Relaxed structures: amorphous SiO2/HfO2 with an oxide layer of 75% Sc and 25% Hg

Each slab has the added oxide between SiO2 below and HfO2 above. Learned potentials melted, quenched and relaxed it. DFT then relaxed only its middle, for up to 12 steps.

A slab (Hf24Hg2O107Sc6Si24), relaxed in r2SCAN:
163
Lattice="10.5 0 0 0 10.5 0 0 0 29" pbc="T T F"
O 2.996 5.014 5.24
O 5.366 3.873 5.641
O 5.246 6.572 5.58
Si 4.455 5.193 5.942
O 0.257 4.085 6.204
O 7.318 8.254 6.175
Si 1.819 4.564 6.307
O 7.016 1.911 6.379
O 10.146 8.079 6.529
Si 5.887 7.631 6.665
O 3.101 0.407 6.761
O 2.465 3.141 6.828
Si 5.922 2.995 6.901
O 4.772 8.794 6.918
O 1.563 6.036 6.971
Si 8.675 8.676 7.013
O 8.685 10.321 7.061
O 2.119 8.527 7.347
Si 8.118 1.306 7.413
Si 0.922 7.451 7.41
Si 3.167 1.871 7.509
O 9.255 2.443 7.524
Si 3.418 9.474 7.494
O 4.248 5.209 7.6
O 4.739 2.2 7.657
Si 10.026 3.853 7.657
O 6.521 4.073 7.991
O 6.17 6.789 8.038
O 9.201 5.213 8.058
O 8.483 7.932 8.438
Si 5.619 5.339 8.511
O 7.323 1.287 8.828
O 0.644 3.569 8.811
O 0.328 7.123 8.903
O 2.486 1.594 8.964
Si 9.276 6.598 8.957
O 3.622 9.763 9.096
Si 2.963 0.427 10.022
O 5.492 5.387 10.08
Si 7.871 1.778 10.284
O 9.059 2.928 10.328
O 8.522 6.279 10.349
Si 0.09 3.49 10.37
O 0.258 5.081 10.831
Hg 2.308 5.407 10.813
O 1.741 10.203 10.835
O 8.49 0.463 10.931
O 4.087 1.027 11.018
O 6.556 2.305 11.017
O 4.418 3.64 11.324
O 1.071 2.76 11.424
O 7.587 8.494 11.442
Si 5.049 2.177 11.612
Si 5.15 5.119 11.733
Si 7.824 6.918 11.666
O 3.888 6.202 11.834
O 1.467 7.695 11.982
Si 1.073 9.293 12.006
Si 8.402 9.8 12.032
O 9.981 9.353 12.124
O 6.552 6.022 12.193
Sc 0.188 6.088 12.822
O 8.862 6.734 12.914
Si 1.097 2.916 13.103
Sc 3.327 7.782 13.098
O 4.786 8.881 13.078
O 5.311 1.93 13.202
O 1.778 9.72 13.443
O 7.714 10.269 13.38
O 0.541 1.423 13.475
O 0.014 4.131 13.467
O 5.125 4.595 13.454
O 2.489 3.467 13.673
Si 5.687 3.179 14.188
O 7.211 3.591 14.449
Sc 6.123 9.433 14.378
Si 0.842 0.167 14.474
Sc 6.836 5.726 14.524
O 0.253 6.494 14.74
O 7.239 7.81 14.707
O 3.214 6.78 14.849
O 10.166 9.631 15.015
Hf 9.142 7.709 15.258
Sc 3.37 4.443 15.377
Hg 8.131 1.371 15.607
O 9.789 2.574 15.558
O 4.871 2.997 15.575
Hf 10.125 4.537 15.596
O 8.515 5.791 15.72
O 1.388 0.815 15.845
O 5.448 5.77 15.85
Si 3.328 7.901 16.048
O 4.659 8.856 15.969
O 1.974 8.73 16.093
O 6.67 10.492 16.123
O 1.537 3.963 16.187
O 9.305 8.246 17.194
Hf 0.547 9.588 17.234
Hf 0.674 2.237 17.259
O 9.704 0.76 17.541
O 4.008 4.403 17.537
O 3.576 7.187 17.496
O 9.85 4.043 17.596
O 4.614 0.98 17.726
Hf 5.618 9.708 17.678
Sc 5.491 2.856 17.752
Hf 5.413 6.058 17.792
O 6.529 7.702 18.095
O 1.602 0.477 18.257
O 6.678 4.654 18.324
O 7.32 2.274 18.398
O 1.166 8.455 18.684
O 1.917 2.76 18.809
Hf 8.513 4.201 19.04
Hf 8.365 8.022 19.045
O 7.109 9.917 18.986
Hf 8.527 0.869 19.176
Hf 3.23 0.969 19.184
Hf 2.933 4.378 19.252
Hf 2.69 7.557 19.31
O 1.706 5.871 19.395
O 4.107 9.535 19.432
O 9.019 6.143 19.503
O 9.591 2.562 19.733
O 4.395 2.69 19.656
O 4.378 6.052 19.67
O 9.531 9.564 19.686
O 3.128 0.847 21.312
O 8.379 0.847 21.301
O 3.129 4.325 21.31
O 8.38 4.324 21.302
O 3.142 7.835 21.307
O 8.393 7.835 21.297
O 0.409 0.837 21.507
O 5.657 0.837 21.506
O 0.409 4.33 21.508
O 5.658 4.33 21.506
O 0.42 7.834 21.498
O 5.668 7.834 21.494
Hf 4.541 2.584 21.798
Hf 9.793 2.583 21.791
Hf 4.553 6.083 21.788
Hf 9.806 6.082 21.784
Hf 4.553 9.585 21.79
Hf 9.805 9.584 21.782
Hf 1.883 0.835 22.898
Hf 7.136 0.836 22.89
Hf 1.885 4.33 22.897
Hf 7.136 4.33 22.89
Hf 1.891 7.832 22.891
Hf 7.142 7.833 22.882
O 0.735 2.583 23.32
O 3.179 2.586 23.279
O 5.988 2.585 23.319
O 8.43 2.585 23.27
O 0.746 6.086 23.315
O 3.187 6.083 23.261
O 5.997 6.088 23.311
O 8.437 6.082 23.253
O 0.745 9.58 23.314
O 3.187 9.586 23.262
O 5.999 9.581 23.312
O 8.438 9.587 23.251

A slab (Hf24Hg2O107Sc6Si24), relaxed in r2SCAN:
163
Lattice="10.5 0 0 0 10.5 0 0 0 29" pbc="T T F"
O 10.183 8.895 5.384
O 0.717 1.18 5.607
O 10.373 3.712 5.733
O 9.416 6.224 5.655
O 7.665 4.291 6.005
O 4.187 0.811 6.102
O 5.076 3.48 6.147
Si 0.645 10.102 6.079
Si 9.2 7.764 6.15
O 7.568 8.087 6.204
O 2.205 9.547 6.235
O 2.51 2.918 6.284
Si 9.216 4.729 6.309
Si 0.905 2.618 6.41
O 4.89 8.663 6.557
Si 3.995 2.358 6.676
O 5.842 6.102 6.714
Si 6.223 4.49 6.753
Si 3.746 9.859 6.775
Si 6.169 7.696 7.013
O 10.27 10.38 7.412
O 9.73 7.758 7.685
O 9.373 4.705 7.939
O 0.59 2.769 8.03
O 4.166 2.169 8.296
O 6.368 3.982 8.28
Si 9.988 9.17 8.426
O 3.679 10.112 8.396
O 6.127 0.39 8.577
O 6.428 7.874 8.636
Si 10.389 3.931 8.952
O 0.977 9.071 9.046
Si 4.596 0.791 9.058
O 8.571 9.499 9.103
O 8.115 1.711 9.437
O 1.081 4.927 9.414
Si 7.498 0.213 9.486
Si 6.08 4.464 9.794
O 5.415 5.921 9.96
Si 5.94 7.455 10.116
O 9.815 3.308 10.332
O 7.548 4.347 10.454
O 2.068 7.091 10.486
Si 8.277 2.866 10.604
O 4.729 8.412 10.601
Si 1.322 8.538 10.567
O 4.478 0.626 10.66
O 5.136 3.491 10.698
Si 1.661 5.544 10.786
O 7.185 10.273 11.024
O 7.132 7.464 11.196
O 2.434 9.524 11.225
O 2.892 4.594 11.302
Si 4.023 9.659 11.345
O 0.012 8.674 11.536
O 0.451 5.691 11.829
O 7.617 2.278 11.921
Si 4.176 3.845 11.975
Sc 8.434 8.75 12.025
Sc 6.226 0.95 12.431
O 4.594 9.909 12.816
O 4.183 2.503 12.891
O 4.965 5.031 12.985
Hg 7.062 5.844 13.071
O 8.934 6.839 13.129
Si 10.432 6.155 13.29
O 6.975 9.44 13.537
O 9.35 10.086 13.549
O 2.101 0.119 13.796
Sc 0.712 9.354 13.799
O 2.602 4.754 13.87
O 0.888 7.274 14.008
O 10.43 4.717 14.07
O 7.259 1.296 14.213
Si 3.994 5.455 14.325
O 3.704 7.056 14.345
Si 8.009 10.337 14.437
Sc 3.108 1.533 14.491
Sc 4.96 8.846 14.565
Si 1.322 4.27 14.806
O 6.265 7.34 14.963
O 1.606 2.736 15.104
O 4.647 0.56 15.594
O 4.541 4.791 15.68
Hg 6.405 2.284 15.777
Sc 2.243 7.43 15.83
O 1.106 9.153 15.883
O 1.364 5.339 16.042
O 7.867 5.535 16.02
O 8.185 10.043 15.968
Si 6.925 6.808 16.304
O 3.919 8.691 16.28
O 7.457 7.983 17.341
O 2.696 1.012 17.471
O 6.327 3.471 17.459
O 5.959 6.187 17.524
O 9.748 0.913 17.624
O 9.914 3.61 17.606
O 2.909 6.349 17.64
Hf 4.302 10.223 17.556
Hf 0.98 10.28 17.561
O 2.743 3.72 17.739
O 6.298 0.485 17.832
Hf 4.481 4.739 17.791
Hf 8.268 4.69 17.845
O 9.824 6.087 17.8
Hf 1.059 4.898 18.032
Hf 8.208 9.985 17.987
O 10.084 8.979 18.267
O 2.355 9.109 18.445
O 4.815 8.613 18.918
Hf 6.287 2.062 19.19
Hf 2.772 2.229 19.185
Hf 9.837 2.203 19.195
Hf 6.362 7.409 19.19
O 4.634 3.312 19.3
O 8.014 3.261 19.321
Hf 9.614 7.376 19.264
Hf 3.058 7.486 19.254
O 1.032 3.432 19.529
O 1.045 0.849 19.592
O 4.422 0.816 19.582
O 4.602 6.049 19.645
O 7.981 5.976 19.56
O 1.109 6.375 19.61
O 7.938 8.624 19.619
O 8.113 0.796 19.662
O 2.8 1.962 21.31
O 6.3 1.959 21.311
O 9.806 1.964 21.312
O 2.799 7.211 21.309
O 6.303 7.208 21.307
O 9.811 7.213 21.31
O 2.797 4.684 21.507
O 6.299 4.681 21.504
O 9.8 4.684 21.504
O 2.801 9.934 21.51
O 6.3 9.931 21.504
O 9.802 9.934 21.509
Hf 1.052 0.549 21.797
Hf 4.55 0.547 21.795
Hf 8.05 0.546 21.796
Hf 1.049 5.801 21.793
Hf 4.548 5.796 21.789
Hf 8.049 5.796 21.791
Hf 2.796 3.211 22.896
Hf 6.297 3.21 22.895
Hf 9.8 3.213 22.896
Hf 2.801 8.46 22.896
Hf 6.3 8.458 22.893
Hf 9.803 8.462 22.898
O 1.05 1.919 23.269
O 4.548 1.914 23.269
O 8.046 1.915 23.267
O 1.046 4.362 23.322
O 4.549 4.356 23.317
O 8.048 4.357 23.318
O 1.05 7.167 23.269
O 4.551 7.163 23.262
O 8.051 7.165 23.262
O 1.052 9.61 23.326
O 4.552 9.604 23.321
O 8.049 9.606 23.321

A slab (Hf24Hg2O107Sc6Si24), relaxed in r2SCAN:
163
Lattice="10.5 0 0 0 10.5 0 0 0 29" pbc="T T F"
O 1.71 0.561 5.331
O 2.025 3.406 5.458
O 2.77 6.049 5.72
O 9.518 6.581 5.71
O 8.828 3.955 5.769
O 4.935 7.755 5.833
O 2.35 8.626 5.838
O 10.242 9.147 5.804
Si 1.447 2 6.051
O 10.325 1.927 6.174
Si 1.227 9.735 6.174
O 7.623 1.511 6.279
Si 3.375 7.465 6.289
Si 2.111 4.739 6.434
O 7.717 8.217 6.385
Si 8.882 2.516 6.546
Si 9.323 7.994 6.492
Si 9.522 5.212 6.553
Si 6.15 8.318 6.805
O 0.576 4.932 6.933
O 5.924 9.937 6.897
Si 6.875 0.625 7.445
O 2.175 1.933 7.509
O 3.033 4.495 7.73
O 1.116 10.161 7.763
O 8.635 5.38 7.92
O 3.365 7.484 7.914
O 9.944 7.774 7.999
O 8.842 2.826 8.144
O 5.944 7.46 8.185
O 8.086 10.448 8.29
O 5.98 1.523 8.437
Si 1.67 0.915 8.661
Si 8.258 4.146 8.896
Si 4.543 7.228 9.003
O 6.67 3.954 9.119
Si 3.336 4.427 9.285
Si 5.769 2.662 9.535
O 0.632 1.938 9.557
O 4.242 3.135 9.636
O 4.233 5.746 9.632
Si 7.843 9.722 9.707
O 2.574 0.302 9.85
Hg 0.43 7.379 9.836
O 9.56 4.167 9.933
O 1.871 4.278 9.976
O 6.298 9.874 10.005
Si 0.511 3.409 10.256
O 4.396 8.204 10.261
O 8.771 8.998 10.696
O 6.34 2.023 10.878
Si 5.252 9.268 11.123
O 8.904 6.134 11.443
Si 2.718 0.467 11.51
O 4.245 10.345 11.765
O 2.597 2.005 11.916
O 0.255 3.736 11.873
O 8.069 3.667 11.932
Si 9.306 4.702 12.106
Hg 1.644 6.643 12.079
Si 7.139 2.404 12.22
O 6.173 8.603 12.247
O 1.676 10.071 12.382
Sc 8.218 7.698 12.473
O 8.029 1.108 12.633
O 6.035 2.806 13.314
Sc 1.956 3.214 13.365
O 2.491 5.092 13.542
O 9.467 5.125 13.648
O 9.665 8.318 13.72
O 7.248 7.098 14.139
Hf 0.835 9.351 14.058
Si 8.339 0.669 14.198
O 1.905 7.772 14.307
Sc 5.672 8.793 14.275
O 9.921 0.536 14.524
O 7.578 9.788 14.497
O 0.373 3.09 14.572
O 4.614 7.159 14.644
O 2.597 1.791 14.942
Si 6.407 2.867 14.909
O 7.676 1.862 15.073
Sc 2.841 6.214 15.212
O 6.988 4.311 15.316
O 4.662 10.338 15.297
Hf 9.676 4.51 15.491
Sc 8.477 8.129 15.529
O 5.04 2.427 15.609
Si 3.924 1.261 15.738
Hf 6.102 6.155 15.679
O 1.366 10.142 15.949
Hf 0.676 1.73 16.006
O 4.425 5.137 16.14
O 0.84 5.337 16.201
O 6.363 8.31 16.201
O 8.561 6.073 16.438
O 9.945 8.598 16.724
O 9.566 2.915 16.812
O 3.634 0.927 17.315
Si 0.509 9.639 17.299
Hf 5.471 9.868 17.323
O 1.56 2.83 17.513
O 10.303 0.591 17.64
O 6.453 1.053 17.553
O 2.786 6.477 17.615
O 6.286 6.16 17.812
Hf 1.332 5.012 18.172
Sc 4.462 5.123 18.156
Hf 8.288 5.335 18.335
O 4.848 3.197 18.397
O 1.485 9.109 18.457
O 4.447 8.714 18.59
O 6.965 9.254 18.553
O 7.419 3.716 18.752
Hf 9.888 2.215 18.926
O 10.034 4.372 18.871
Hf 2.991 2.185 18.989
Hf 6.359 2.103 19.211
O 2.849 4.208 19.157
Hf 2.71 7.747 19.196
Hf 6.232 7.651 19.311
O 8.254 1.358 19.734
O 1.241 6.403 19.71
O 4.591 1.136 19.823
O 1.127 1.537 19.757
O 4.527 6.487 19.795
O 7.981 6.603 19.77
O 2.848 2.514 21.398
O 6.349 2.522 21.404
O 9.842 2.518 21.393
O 2.857 7.763 21.394
O 6.364 7.77 21.398
O 9.847 7.764 21.389
O 2.854 5.236 21.594
O 6.353 5.242 21.601
O 9.852 5.236 21.59
O 2.856 10.488 21.586
O 6.354 10.492 21.593
O 9.85 10.491 21.583
Hf 1.101 1.103 21.872
Hf 4.604 1.106 21.884
Hf 8.101 1.11 21.878
Hf 1.103 6.349 21.876
Hf 4.604 6.354 21.883
Hf 8.106 6.357 21.88
Hf 2.849 3.765 22.986
Hf 6.351 3.772 22.99
Hf 9.849 3.766 22.982
Hf 2.855 9.017 22.977
Hf 6.359 9.019 22.982
Hf 9.854 9.018 22.972
O 1.094 2.469 23.347
O 1.103 7.721 23.342
O 4.596 2.472 23.36
O 8.102 2.476 23.356
O 1.101 4.912 23.41
O 4.598 4.915 23.414
O 8.103 4.92 23.411
O 4.609 7.722 23.353
O 8.113 7.726 23.355
O 1.104 10.163 23.397
O 4.604 10.163 23.406
O 8.106 10.169 23.404

A slab (Hf24Hg2O107Sc6Si24), relaxed in r2SCAN:
163
Lattice="10.5 0 0 0 10.5 0 0 0 29" pbc="T T F"
O 1.194 2.421 5.451
O 9.444 0.815 5.811
O 1.853 4.984 5.834
O 3.773 2.955 5.876
O 1.628 7.661 5.929
O 5.391 8.342 6.085
O 7.312 9.922 6.11
O 5.031 0.62 6.225
Si 2.246 3.444 6.169
O 3.962 6.274 6.155
O 1.341 10.381 6.23
Si 0.433 1.247 6.273
O 9.752 8.802 6.399
Si 2.404 6.354 6.524
O 6.418 5.698 6.656
Si 0.856 8.887 6.667
Si 5.823 9.786 6.699
Si 8.786 10.09 6.662
Si 4.861 2.137 6.783
O 6.269 3.005 6.795
Si 5.295 6.881 6.798
Si 6.443 4.4 7.648
O 0.125 1.775 7.776
O 2.088 3.343 7.768
O 2.34 6.485 8.153
O 4.353 1.982 8.334
O 1.108 8.76 8.265
O 5.719 9.681 8.327
O 8.699 10.322 8.278
O 5.27 7.155 8.4
O 5.158 4.375 8.644
O 7.704 4.504 8.679
Si 0.986 2.712 8.756
Si 1.553 7.498 9.166
Si 5.941 8.342 9.256
O 0.121 3.906 9.403
Si 4.529 3.105 9.487
O 7.532 8.428 9.485
Si 8.066 9.962 9.681
O 0.339 6.648 9.761
O 7.048 0.717 9.908
O 1.312 1.785 10.069
O 3.18 3.642 10.184
Si 7.729 4.683 10.321
O 2.51 8.184 10.278
Si 0.117 5.179 10.391
O 5.338 2.436 10.74
O 6.526 5.633 10.842
O 5.376 8.079 10.754
O 7.725 3.186 10.919
O 9.106 5.291 10.941
Si 6.83 1.853 11.032
O 3.873 5.993 10.987
O 8.911 9.873 11.038
Si 2.981 4.717 11.383
Si 5.317 6.582 11.438
O 1.065 10.053 11.385
Si 0.942 1.154 11.508
O 1.333 4.943 11.466
Si 2.329 9.075 11.613
O 3.53 10.128 12.017
O 9.964 1.466 12.103
Si 8.817 0.31 12.363
O 7.367 1.106 12.396
O 1.971 1.657 12.709
O 3.399 4.246 12.839
O 1.969 8.038 12.787
O 5.402 6.662 13.038
Si 3.27 0.727 13.234
O 9.108 9.894 13.644
O 4.336 1.85 13.683
Sc 1.824 3.941 13.982
Hg 7.229 6.542 14.035
O 1.334 5.916 14.237
Si 1.795 7.484 14.288
O 10.371 3.583 14.495
O 3.033 10.327 14.546
Hg 9.613 5.873 14.685
O 3.209 7.562 15.069
O 0.59 8.209 15.123
Hf 9.681 9.638 15.543
O 5.479 0.56 15.64
Sc 4.579 2.519 15.62
O 0.465 0.672 15.686
O 8.317 0.835 15.732
O 2.86 3.932 15.65
O 5.686 4.247 15.73
Sc 4.429 5.915 15.75
Sc 4.331 9.27 15.693
Hf 9.734 2.283 15.771
O 5.743 7.577 15.758
O 8.172 9.114 16.976
O 8.464 3.079 17.099
Hf 6.858 0.536 17.155
O 3.225 1.885 17.157
O 7.993 5.946 17.329
O 2.922 6.07 17.272
O 2.901 9.436 17.273
O 0.479 2.521 17.415
O 0.325 5.938 17.396
O 5.838 2.351 17.503
Sc 1.697 4.364 17.495
O 0.261 9.408 17.489
O 5.582 9.412 17.526
O 5.461 5.909 17.605
Hf 1.616 0.623 17.658
Hf 6.789 4.246 17.672
Hf 6.753 7.603 17.657
Sc 1.564 7.653 17.734
O 8.345 0.735 18.693
Hf 4.279 2.321 18.945
O 3.062 4.068 18.934
Hf 9.44 5.944 18.903
Hf 9.483 2.6 18.96
Hf 4.05 5.909 19.025
Hf 4.146 9.405 19.015
Hf 9.376 9.405 18.955
O 8.24 7.724 19.146
O 2.983 7.69 19.227
O 2.944 0.634 19.26
O 8.22 4.212 19.261
O 5.507 0.644 19.416
O 0.318 0.728 19.358
O 5.541 4.12 19.393
O 0.283 4.21 19.384
O 0.263 7.672 19.401
O 5.535 7.683 19.399
O 4.386 2.429 21.069
O 9.636 2.43 21.067
O 4.384 5.932 21.067
O 9.634 5.932 21.066
O 4.384 9.429 21.066
O 9.635 9.432 21.065
O 1.663 2.423 21.263
O 6.913 2.424 21.264
O 1.663 5.922 21.263
O 6.913 5.922 21.265
O 1.663 9.423 21.263
O 6.913 9.423 21.262
Hf 0.551 7.673 21.549
Hf 0.55 0.673 21.552
Hf 5.8 0.672 21.551
Hf 0.55 4.173 21.551
Hf 5.8 4.175 21.552
Hf 5.8 7.673 21.551
Hf 3.136 2.422 22.653
Hf 8.387 2.424 22.653
Hf 3.135 5.922 22.652
Hf 8.387 5.923 22.651
Hf 3.136 9.421 22.651
Hf 8.386 9.423 22.652
O 4.432 0.675 23.023
O 9.682 0.678 23.025
O 4.431 4.177 23.024
O 9.682 4.178 23.021
O 4.431 7.678 23.024
O 9.682 7.678 23.022
O 1.991 0.672 23.077
O 7.241 0.673 23.076
O 1.99 4.172 23.078
O 7.241 4.173 23.08
O 1.991 7.672 23.075
O 7.242 7.673 23.077

A slab (Hf24Hg2O107Sc6Si24), relaxed in r2SCAN:
163
Lattice="10.5 0 0 0 10.5 0 0 0 29" pbc="T T F"
O 4.05 3.231 5.319
O 6.595 4.036 5.391
O 1.349 4.02 5.571
O 7.47 6.649 5.582
O 6.12 1.372 5.728
O 5.039 7.69 5.737
O 3.249 5.728 5.801
Si 5.555 2.891 5.903
O 6.96 9.418 5.938
O 9.084 4.483 5.99
Si 2.902 4.169 6.051
Si 7.578 5.099 6.156
Si 6.583 7.89 6.218
O 8.576 0.774 6.41
Si 0.034 3.964 6.556
Si 3.808 7.034 6.566
Si 7.029 0.372 6.664
O 2.605 8.134 6.675
O 0.008 2.388 6.943
O 0.534 10.145 6.907
Si 9.966 0.881 7.22
O 5.448 2.96 7.51
O 2.979 3.756 7.643
Si 1.488 8.949 7.561
O 0.316 5.029 7.747
O 6.995 5.216 7.691
O 6.71 7.757 7.842
O 4.504 6.445 7.94
O 0.514 7.755 8.117
O 6.599 0.377 8.289
Si 6.077 6.374 8.409
Si 4.164 3.02 8.467
O 2.411 9.719 8.647
O 9.461 0.794 8.75
Si 0.559 6.25 8.758
O 3.743 1.508 8.875
O 1.957 5.883 9.518
Si 3.43 0.091 9.594
O 4.475 3.913 9.725
Si 6.36 0.371 9.872
O 5.969 6.074 10.012
O 9.999 6.439 10
O 4.926 10.042 10.022
Si 9.226 0.603 10.33
O 7.767 10.364 10.537
O 6.195 1.834 10.554
Si 5.045 4.965 10.789
O 10.363 10.043 10.763
O 1.703 3.528 10.9
Si 2.177 5.06 10.918
O 2.557 0.081 11.008
O 9.477 1.978 11.137
O 1.389 8.08 11.21
Si 0.193 6.965 11.386
O 3.656 5.497 11.472
Si 1.232 9.68 11.471
O 5.912 4.11 11.851
Si 5.867 2.474 12.024
O 0.972 5.629 11.956
Sc 0.135 3.196 12.066
O 9.622 7.587 12.388
O 4.429 1.943 12.475
O 6.991 2.123 13.147
O 1.258 9.96 13.053
Sc 2.999 0.907 13.27
O 1.392 2.226 13.395
O 7.587 6.692 13.779
Si 9.11 7.269 13.908
O 9.802 3.346 14.313
O 10.052 6.013 14.353
O 3.48 9.645 14.401
O 2.091 6.719 14.542
Sc 1.799 8.637 14.474
Si 7.116 1.454 14.62
O 5.98 0.356 14.842
Si 0.764 2.817 14.772
O 9.284 8.59 14.819
O 8.623 0.909 14.896
Hg 6.397 7.736 14.933
O 3.418 1.61 15.18
O 1.57 4.221 15.162
Si 0.95 5.789 15.156
O 6.938 2.555 15.847
Hg 4.261 3.389 15.942
O 0.498 1.79 16.007
Hf 4.408 10.465 15.996
O 0.994 9.16 16.167
Hf 9.617 10.174 16.16
Sc 8.991 2.903 16.304
O 5.346 8.678 16.305
O 0.533 6.112 16.672
O 8.336 9.473 17.473
O 8.599 1.363 17.576
O 3.056 10.434 17.727
O 5.695 0.278 17.775
O 10.47 3.593 17.847
O 5.272 3.726 17.796
O 7.877 3.822 17.92
O 2.559 3.642 17.967
O 5.288 6.924 18.033
O 7.777 6.965 18.001
O 0.254 0.112 18.055
Hf 6.617 2.091 18.1
O 2.449 7.084 18.119
Hf 6.506 8.627 18.105
Hf 1.543 8.931 18.163
Sc 1.181 1.939 18.276
Hf 1.3 5.25 18.271
Sc 6.495 5.372 18.451
O 10.426 8.454 19.234
Hf 9.123 0.195 19.328
Hf 4.076 0.165 19.52
Hf 3.913 3.611 19.535
Hf 9.189 3.644 19.503
O 10.288 5.475 19.544
Hf 3.942 7.059 19.522
Hf 9.021 7.119 19.549
O 5.133 1.954 19.614
O 5.107 8.891 19.584
O 10.287 1.898 19.77
O 2.586 1.801 19.884
O 7.73 1.843 19.863
O 5.033 5.285 19.876
O 7.814 8.928 19.917
O 2.601 9.014 19.939
O 2.528 5.322 19.977
O 7.803 5.317 20.027
O 3.693 0.122 21.618
O 8.942 0.123 21.611
O 3.691 3.619 21.619
O 8.94 3.62 21.614
O 3.688 7.117 21.612
O 8.938 7.118 21.607
O 1.163 0.122 21.812
O 6.41 0.118 21.809
O 1.16 3.62 21.813
O 6.41 3.617 21.811
O 1.157 7.12 21.802
O 6.408 7.119 21.801
Hf 2.277 1.871 22.103
Hf 7.526 1.869 22.096
Hf 2.274 5.371 22.096
Hf 7.524 5.369 22.09
Hf 2.274 8.869 22.094
Hf 7.524 8.868 22.088
Hf 4.939 0.116 23.203
Hf 10.188 0.118 23.199
Hf 4.938 3.618 23.204
Hf 10.185 3.619 23.202
Hf 4.937 7.117 23.197
Hf 10.185 7.119 23.194
O 0.831 1.87 23.626
O 3.64 1.872 23.582
O 6.083 1.866 23.622
O 8.889 1.871 23.573
O 0.83 5.372 23.62
O 3.639 5.372 23.574
O 6.082 5.37 23.618
O 8.887 5.374 23.57
O 0.832 8.866 23.619
O 3.64 8.867 23.569
O 6.084 8.865 23.619
O 8.889 8.87 23.564

A slab (Hf24Hg2O107Sc6Si24), relaxed in r2SCAN:
163
Lattice="10.5 0 0 0 10.5 0 0 0 29" pbc="T T F"
O 5.556 5.339 5.414
O 2.915 6.08 5.441
O 4.749 7.971 5.535
O 3.831 10.454 5.454
O 6.627 9.704 5.558
O 1.243 9.675 5.689
Si 4.431 6.442 5.92
O 7.293 3.114 5.967
O 9.223 9.119 5.957
Si 5.069 9.499 5.994
O 1.045 4.351 6.075
O 0.517 7.113 6.073
Si 2.395 0.167 6.252
O 1.891 1.73 6.307
Si 1.555 5.878 6.331
O 9.864 2.401 6.378
Si 6.113 4.17 6.413
Si 0.204 8.68 6.465
Si 7.862 9.688 6.635
Si 0.844 2.901 6.811
Si 8.362 2.306 6.944
O 4.822 3.277 6.885
O 8.015 0.734 7.123
O 4.457 6.346 7.534
O 5.171 9.845 7.593
O 2.683 10.059 7.739
O 6.718 4.893 7.752
O 7.599 8.615 7.849
O 1.917 5.953 7.912
O 0.293 8.938 8.072
O 8.348 3.036 8.415
O 0.941 3.118 8.425
Si 4.509 2.993 8.465
Si 3.371 5.82 8.597
Si 4.021 10.445 8.574
O 3.85 1.557 8.664
Si 7.117 3.914 8.995
O 3.652 4.265 9.014
O 0.489 0.784 9.182
O 5.869 2.984 9.368
Si 7.647 8.745 9.484
Si 0.061 9.764 9.477
Si 0.81 2.258 9.794
O 9.002 9.529 9.838
O 3.478 6.715 9.922
O 3.935 9.818 10.028
O 7.576 7.261 10.148
O 7.752 4.695 10.243
O 6.444 9.532 10.219
O 2.173 2.396 10.738
O 10.101 2.721 10.716
O 0.808 9.483 10.929
Si 7.184 6.014 11.071
Si 5.098 9.539 11.123
O 5.594 5.762 11.263
Si 4.208 6.613 11.345
O 0.561 5.609 11.399
Sc 9.553 4.329 11.595
O 4.697 8.084 11.797
O 5.1 0.117 12.295
Si 2.293 2.41 12.373
O 8.081 5.771 12.366
O 3.159 5.925 12.387
Si 0.589 10.169 12.403
Si 1.583 5.431 12.6
O 9.63 0.177 12.787
O 1.537 0.995 12.771
O 1.568 3.809 12.925
O 3.681 2.458 13.195
O 9.181 3.567 13.4
O 1.083 9.024 13.51
O 1.066 6.35 13.873
O 9.214 7.718 13.93
Hg 4.466 9.752 14.014
Sc 9.645 1.673 14.071
O 6.356 3.629 14.181
Hf 7.826 4.884 14.285
Si 0.296 7.746 14.264
O 6.926 9.364 14.271
O 6.902 6.686 14.618
Si 7.77 8.042 14.713
Hf 4.718 2.931 14.833
Hg 3.807 6.584 15.003
O 0.48 1.085 15.483
O 3.559 8.585 15.467
O 8.405 1.343 15.606
O 3.924 4.631 15.574
O 5.079 1.185 15.715
O 0.528 8.162 15.797
Sc 1.518 9.912 15.814
O 8.766 4.837 15.969
Sc 6.983 10.463 15.974
O 8.144 8.527 16.219
Hf 9.701 1.33 17.265
O 0.335 3.08 17.433
O 5.541 3.273 17.388
O 2.802 6.563 17.444
O 2.89 10.126 17.364
O 3.052 2.942 17.486
O 5.332 6.593 17.5
O 5.569 9.77 17.453
O 0.286 10.033 17.494
Hf 4.02 4.783 17.744
O 10.349 6.451 17.735
Hf 4.016 8.278 17.742
Sc 9.555 8.323 17.677
Sc 4.227 1.307 17.773
Hf 9.469 4.578 17.786
O 8.149 0.072 17.897
O 8.408 2.716 18.157
O 7.804 5.041 18.859
O 7.862 8.1 18.922
Hf 1.618 2.962 19.038
Hf 6.688 3.195 18.98
Hf 1.415 6.536 19.027
Hf 6.575 6.583 19.068
Hf 6.752 9.852 19.07
Hf 1.568 10.101 19.112
O 2.626 4.785 19.215
O 2.666 8.323 19.22
O 2.792 1.246 19.35
O 0.178 1.281 19.422
O 5.727 1.294 19.353
O 5.319 4.807 19.5
O 0.169 8.342 19.517
O 5.307 8.296 19.52
O 0.159 4.702 19.551
O 1.301 3.037 21.165
O 6.551 3.037 21.163
O 1.303 6.538 21.167
O 6.553 6.539 21.164
O 1.306 10.032 21.169
O 6.553 10.035 21.165
O 4.025 3.046 21.358
O 9.274 3.036 21.357
O 4.023 6.548 21.36
O 9.275 6.54 21.361
O 4.025 10.043 21.36
O 9.277 10.037 21.36
Hf 5.14 1.293 21.646
Hf 10.391 1.288 21.647
Hf 5.14 4.796 21.646
Hf 10.39 4.789 21.647
Hf 5.142 8.294 21.649
Hf 10.394 8.289 21.652
Hf 2.554 3.044 22.748
Hf 7.802 3.037 22.747
Hf 7.805 6.538 22.75
Hf 7.806 10.037 22.75
Hf 2.554 6.544 22.752
Hf 2.557 10.042 22.753
O 1.259 1.294 23.122
O 6.507 1.292 23.121
O 1.258 4.794 23.122
O 6.508 4.792 23.121
O 1.263 8.288 23.128
O 6.513 8.289 23.123
O 3.701 1.295 23.171
O 8.95 1.287 23.171
O 3.701 4.795 23.173
O 8.95 4.786 23.17
O 3.706 8.296 23.179
O 8.955 8.289 23.177
